Relaxed surfaces of SiC (P63mc)

Miller indices refer to the conventional cell with roughly a = 3.1 Å, c = 10.1 Å. A slab's termination, or an adsorbate's site, needn't be the most stable one. Unless it was free, the lattice is the bulk crystal's, which may come from another functional.

A (10-10) slab (16 C and 16 Si atoms), relaxed in r2SCAN:
32
Lattice="3.0777 0 0 0 10.0762 0 0 0 23.4929" pbc="T T F"
Si 0 7.668 7.038
C 0 9.384 6.979
Si 1.539 0.082 7.613
C 1.539 6.802 7.601
C 1.539 1.917 7.807
Si 1.539 4.967 7.903
Si 0 2.471 8.588
C 0 4.378 8.668
Si 1.539 7.6 9.52
C 1.539 9.47 9.498
Si 0 0.016 10.376
C 0 1.899 10.443
C 0 6.929 10.369
Si 0 5.048 10.464
Si 1.539 2.521 11.303
C 1.539 4.418 11.318
Si 0 7.559 12.19
C 0 9.456 12.174
Si 1.539 0.01 13.028
C 1.539 6.937 13.05
C 1.539 1.891 13.124
Si 1.539 5.054 13.117
Si 0 2.562 13.973
C 0 4.432 13.994
C 1.539 9.417 14.825
Si 1.539 7.509 14.905
Si 0 10.005 15.59
C 0 6.955 15.686
C 0 1.764 15.892
Si 0 5.12 15.88
Si 1.539 2.63 16.455
C 1.539 4.346 16.514

A (11-20) slab (28 C and 28 Si atoms), relaxed in r2SCAN:
56
Lattice="5.3307 0 0 0 10.0762 0 0 0 22.953" pbc="T T F"
C 0.006 1.846 6.831
C 5.325 6.884 6.831
C 1.745 4.339 6.926
C 3.586 9.377 6.926
Si 5.157 0.108 7.066
Si 1.584 2.607 7.11
Si 0.174 5.146 7.066
Si 3.746 7.645 7.11
Si 4.447 2.506 8.325
Si 0.883 7.544 8.325
C 2.685 1.86 8.387
C 4.434 4.391 8.374
Si 2.675 5.018 8.362
C 2.646 6.898 8.387
C 0.897 9.429 8.374
Si 2.656 10.056 8.362
Si 5.316 0.002 9.945
C 5.324 1.891 9.926
Si 1.776 2.518 9.947
C 1.793 4.412 9.94
Si 0.015 5.04 9.945
C 0.007 6.929 9.926
Si 3.555 7.556 9.947
C 3.538 9.45 9.94
C 2.671 1.881 11.476
Si 4.449 2.513 11.476
C 4.446 4.409 11.476
Si 2.667 5.03 11.476
C 2.66 6.919 11.476
Si 0.881 7.551 11.476
C 0.885 9.447 11.476
Si 2.663 10.069 11.476
Si 5.316 0.002 13.008
C 5.324 1.891 13.027
Si 1.776 2.518 13.006
C 1.793 4.412 13.013
Si 0.015 5.04 13.008
C 0.007 6.929 13.027
Si 3.555 7.556 13.006
C 3.538 9.45 13.013
C 2.685 1.86 14.566
Si 4.447 2.506 14.628
C 4.434 4.391 14.579
Si 2.675 5.018 14.591
C 2.646 6.898 14.566
Si 0.883 7.544 14.628
C 0.897 9.429 14.579
Si 2.656 10.056 14.591
Si 1.584 2.607 15.843
Si 3.746 7.645 15.843
Si 5.157 0.108 15.887
Si 0.174 5.146 15.887
C 1.745 4.339 16.027
C 3.586 9.377 16.027
C 0.006 1.846 16.122
C 5.325 6.884 16.122

A (21-30) slab (44 C and 44 Si atoms), relaxed in r2SCAN:
88
Lattice="8.1427 0 0 0 10.0762 0 0 0 24.4656" pbc="T T F"
C 0.604 9.372 6.938
Si 0.739 7.653 7.107
C 2.345 1.855 7.173
C 2.329 6.875 7.158
Si 2.115 0.119 7.361
Si 2.485 5.143 7.417
C 4.048 4.337 7.596
Si 3.837 2.601 7.762
C 5.842 9.391 7.96
Si 7.503 0.07 8.076
C 7.506 6.831 8.059
Si 5.863 7.673 8.081
C 7.563 1.892 8.212
Si 1.112 2.476 8.432
Si 7.621 5.036 8.404
C 1.163 4.377 8.476
Si 2.917 7.552 8.788
C 2.929 9.434 8.845
C 4.683 1.868 9.221
Si 4.669 5.011 9.184
C 4.638 6.891 9.201
Si 4.663 10.064 9.173
Si 6.444 2.481 9.497
C 6.397 4.388 9.566
Si 0.015 7.59 9.913
C 8.134 9.456 9.867
Si 1.728 0.01 10.207
C 1.751 1.898 10.205
Si 1.769 5.038 10.239
C 1.754 6.924 10.186
Si 3.488 2.51 10.567
C 3.509 4.409 10.56
Si 5.222 7.567 10.894
C 5.22 9.452 10.891
Si 6.971 0 11.208
C 6.976 1.888 11.237
C 6.972 6.921 11.212
Si 6.987 5.036 11.258
Si 0.583 2.509 11.543
C 0.589 4.41 11.555
Si 2.318 7.553 11.889
C 2.329 9.448 11.884
C 4.082 1.883 12.244
Si 4.071 5.034 12.239
C 4.061 6.921 12.221
Si 4.072 10.072 12.226
Si 5.825 2.515 12.576
C 5.814 4.41 12.581
Si 7.56 7.547 12.923
C 7.554 9.448 12.91
C 1.167 6.926 13.228
Si 1.156 10.074 13.207
C 1.17 1.883 13.253
Si 1.172 5.038 13.258
Si 2.92 2.529 13.571
C 2.922 4.414 13.575
Si 4.655 7.548 13.898
C 4.634 9.447 13.905
Si 6.374 0 14.227
C 6.389 1.886 14.279
Si 6.415 5.048 14.259
C 6.392 6.936 14.26
Si 8.128 2.552 14.552
C 0.009 4.417 14.598
C 1.746 9.426 14.9
Si 1.699 7.519 14.969
C 3.46 6.906 15.245
C 3.505 1.853 15.264
Si 3.48 5.026 15.292
Si 3.474 10.049 15.282
C 5.214 4.396 15.621
Si 5.225 2.514 15.677
Si 7.03 7.514 16.033
C 6.98 9.415 15.989
Si 0.522 10.074 16.062
C 0.58 6.93 16.253
C 0.636 1.793 16.407
Si 2.279 2.635 16.385
Si 0.639 5.108 16.389
C 2.3 4.353 16.506
Si 4.306 7.639 16.703
C 4.095 9.375 16.87
Si 5.658 0.104 17.049
Si 6.027 5.157 17.105
C 5.814 1.837 17.307
C 5.797 6.893 17.292
Si 7.404 2.615 17.359
C 7.539 4.334 17.527

A (0001) slab (8 C and 8 Si atoms), relaxed in r2SCAN with the first 8 atoms held:
16
Lattice="3.0777 0 0 -1.5388 2.6653 0 0 0 31.9777" pbc="T T F"
C 1.539 0.888 11.898
Si 0 0 12.522
C 0 0 14.41
Si 0 1.777 15.041
C 0 1.777 16.936
Si 0 0 17.56
C 0 0 19.449
Si 1.539 0.888 20.08
C 0 1.777 7.04
Si 0 0 7.407
C 0 0 9.398
Si 1.539 0.888 9.988
C 1.539 0.888 21.984
Si 0 0 22.598
C 0 0 24.518
Si 0 1.777 25.047

A (10-12) slab (20 C and 20 Si atoms), relaxed in r2SCAN with the first 15 atoms held:
40
Lattice="3.0777 0 0 0 11.3994 0 0 0 25.4998" pbc="T T F"
Si 1.539 3.206 10.689
Si 0 8.905 10.689
Si 0 5.848 11.082
C 0 2.239 11.182
C 1.539 4.875 11.572
C 0 10.575 11.572
C 0 7.523 11.968
Si 1.539 10.717 12.652
Si 0 1.959 13.045
Si 1.539 7.659 13.045
Si 1.539 4.602 13.438
C 1.539 0.992 13.538
C 0 3.629 13.928
C 1.539 9.328 13.928
C 1.539 6.277 14.324
C 0 0.809 7.212
C 0 10.839 7.448
Si 1.539 1.554 7.917
Si 1.539 10.265 8.341
C 1.539 3.38 8.63
Si 0 4.372 8.59
Si 1.539 7.138 8.563
C 0 6.095 9.156
C 1.539 0.439 9.408
C 1.539 8.79 9.56
Si 0 0.564 10.384
Si 0 9.499 15.02
Si 1.539 0.686 15.423
Si 0 6.428 15.371
Si 0 3.388 15.832
C 0 11.137 15.912
C 0 8.052 16.242
C 1.539 2.44 16.305
C 0 5.076 16.72
Si 1.539 8.221 17.313
Si 1.539 5.651 17.671
Si 0 10.734 17.92
Si 1.539 1.736 18.032
C 1.539 9.785 18.141
C 0 1.079 18.568

A (20-21) slab (32 C and 32 Si atoms), relaxed in r2SCAN with the first 24 atoms held:
64
Lattice="3.0777 0 0 1.5388 20.3279 0 0 0 24.3175" pbc="T T F"
C 3.078 6.167 10.3
Si 1.539 1.681 10.603
Si 3.078 9.289 10.713
Si 1.539 16.898 10.823
C 1.539 3.559 10.852
C 3.078 11.161 10.961
C 1.539 18.776 11.072
Si 3.078 14.283 11.374
C 3.078 16.156 11.622
Si 1.539 11.67 11.924
Si 3.078 19.278 12.034
Si 3.078 6.559 12.145
C 1.539 13.549 12.173
C 1.539 0.822 12.282
C 3.078 8.437 12.393
Si 1.539 3.945 12.695
C 1.539 5.817 12.943
Si 3.078 1.331 13.246
Si 1.539 8.939 13.356
C 3.078 3.21 13.494
Si 3.078 16.548 13.466
C 1.539 10.812 13.603
C 3.078 18.427 13.714
Si 1.539 13.934 14.016
C 1.539 2.518 7.008
Si 3.078 7.302 7.025
C 3.078 9.017 7.214
C 1.539 6.361 7.422
Si 1.539 4.446 7.531
Si 3.078 2.174 7.928
Si 1.539 9.68 7.949
C 3.078 4.05 8.386
C 1.539 11.498 8.375
Si 3.078 17.293 8.391
C 3.078 19.007 8.55
Si 1.539 14.483 8.806
C 1.539 16.364 8.826
Si 3.078 11.959 9.219
Si 1.539 19.631 9.326
Si 1.539 6.917 9.488
C 3.078 13.838 9.535
C 3.078 1.179 9.576
C 1.539 8.785 9.747
Si 3.078 4.315 10.157
C 1.539 15.825 14.244
Si 3.078 11.354 14.548
Si 1.539 18.915 14.638
Si 1.539 6.121 14.838
C 3.078 13.201 14.799
C 3.078 0.423 14.899
C 1.539 8.028 15.03
Si 3.078 3.588 15.471
C 3.078 5.45 15.526
Si 1.539 0.975 15.832
Si 3.078 8.517 15.865
C 1.539 2.745 16.014
Si 1.539 16.207 16.193
C 3.078 10.317 16.342
C 1.539 18.13 16.387
Si 3.078 13.629 16.744
C 3.078 15.458 16.791
Si 1.539 11.099 17.013
Si 3.078 18.988 17.03
C 1.539 12.793 17.286

A (10-16) slab (64 C and 64 Si atoms), relaxed in r2SCAN with the first 56 atoms held:
128
Lattice="6.1553 0 0 0 18.9017 0 0 0 24.3218" pbc="T T F"
Si 1.539 0.43 9.938
Si 4.616 0.43 9.938
Si 0 9.881 9.938
Si 3.078 9.881 9.938
C 0 3.692 10.115
C 3.078 3.692 10.115
C 1.539 13.143 10.115
C 4.616 13.143 10.115
Si 1.539 4.78 10.175
Si 4.616 4.78 10.175
C 0 8.045 10.358
C 3.078 8.045 10.358
Si 0 12.727 11.123
Si 3.078 12.727 11.123
C 1.539 15.992 11.305
C 4.616 15.992 11.305
Si 1.539 7.626 11.359
Si 4.616 7.626 11.359
Si 0 17.077 11.359
Si 3.078 17.077 11.359
C 1.539 1.437 11.536
C 4.616 1.437 11.536
C 0 10.888 11.536
C 3.078 10.888 11.536
Si 0 2.525 11.596
Si 3.078 2.525 11.596
C 1.539 5.79 11.778
C 4.616 5.79 11.778
Si 1.539 10.472 12.543
Si 4.616 10.472 12.543
C 0 13.737 12.726
C 3.078 13.737 12.726
Si 0 5.371 12.78
Si 3.078 5.371 12.78
Si 1.539 14.822 12.78
Si 4.616 14.822 12.78
Si 1.539 0.27 13.017
Si 4.616 0.27 13.017
C 1.539 8.633 12.957
C 4.616 8.633 12.957
C 0 18.083 12.957
C 3.078 18.083 12.957
C 0 3.535 13.199
C 3.078 3.535 13.199
Si 0 8.217 13.964
Si 3.078 8.217 13.964
C 1.539 11.482 14.146
C 4.616 11.482 14.146
Si 1.539 3.116 14.201
Si 4.616 3.116 14.201
Si 0 12.566 14.201
Si 3.078 12.566 14.201
C 0 6.377 14.378
C 3.078 6.377 14.378
C 1.539 15.828 14.378
C 4.616 15.828 14.378
C 3.078 3.917 7.041
Si 1.15 0.478 7.068
Si 4.997 0.485 7.06
C 0 3.92 7.051
Si 1.543 4.746 7.32
Si 4.613 4.745 7.319
C 3.081 8.244 7.287
C 6.152 8.244 7.287
Si 0.386 14.256 7.312
Si 2.701 14.277 7.32
C 1.556 17.7 7.332
C 4.594 17.704 7.324
Si 1.539 9.069 7.578
Si 4.617 9.085 7.584
C 3.098 12.589 7.565
C 6.14 12.571 7.56
Si 6.148 17.223 8.182
Si 3.079 17.287 8.236
Si 3.079 2.71 8.441
Si 1.542 12.11 8.416
C 1.546 1.651 8.452
C 4.61 1.652 8.451
Si 6.154 2.74 8.468
Si 4.618 12.167 8.465
C 1.538 5.989 8.678
C 4.617 5.988 8.679
Si 3.079 7.055 8.706
Si 6.154 7.055 8.705
C 6.131 15.424 8.689
C 3.097 15.456 8.699
C 1.54 10.309 8.937
C 4.616 10.332 8.939
Si 1.54 14.977 9.719
Si 4.612 14.973 9.692
C 0 18.238 9.882
C 3.077 18.266 9.902
Si 0.019 16.937 14.424
Si 3.071 16.896 14.439
C 4.597 1.267 14.536
C 1.559 1.307 14.706
Si 4.615 6.052 15.411
Si 1.538 5.961 15.458
Si 6.084 0.958 15.628
C 0.002 9.279 15.567
C 3.075 9.275 15.567
Si 3.153 0.841 15.683
Si 1.542 10.324 15.664
Si 4.612 10.321 15.667
C 4.607 4.287 15.774
C 0.012 13.527 15.777
C 1.532 4.075 15.882
Si 4.698 14.644 15.89
Si 1.465 14.677 15.892
C 3.077 13.696 15.952
C 0.029 18.093 15.987
C 3.076 17.846 16.126
Si 3.165 3.546 16.595
Si 6.051 3.567 16.605
Si 0.004 7.878 16.748
Si 4.726 17.387 16.748
Si 3.074 7.876 16.75
C 1.538 7.043 16.943
C 4.617 7.067 16.946
C 3.872 1.952 17.01
C 5.355 1.971 17.025
Si 0 12.171 17.01
Si 3.075 12.205 17.049
C 0.69 15.871 17.138
C 1.543 11.343 17.219
C 4.61 11.347 17.215
C 5.439 15.77 17.206
Si 1.445 17.606 17.201
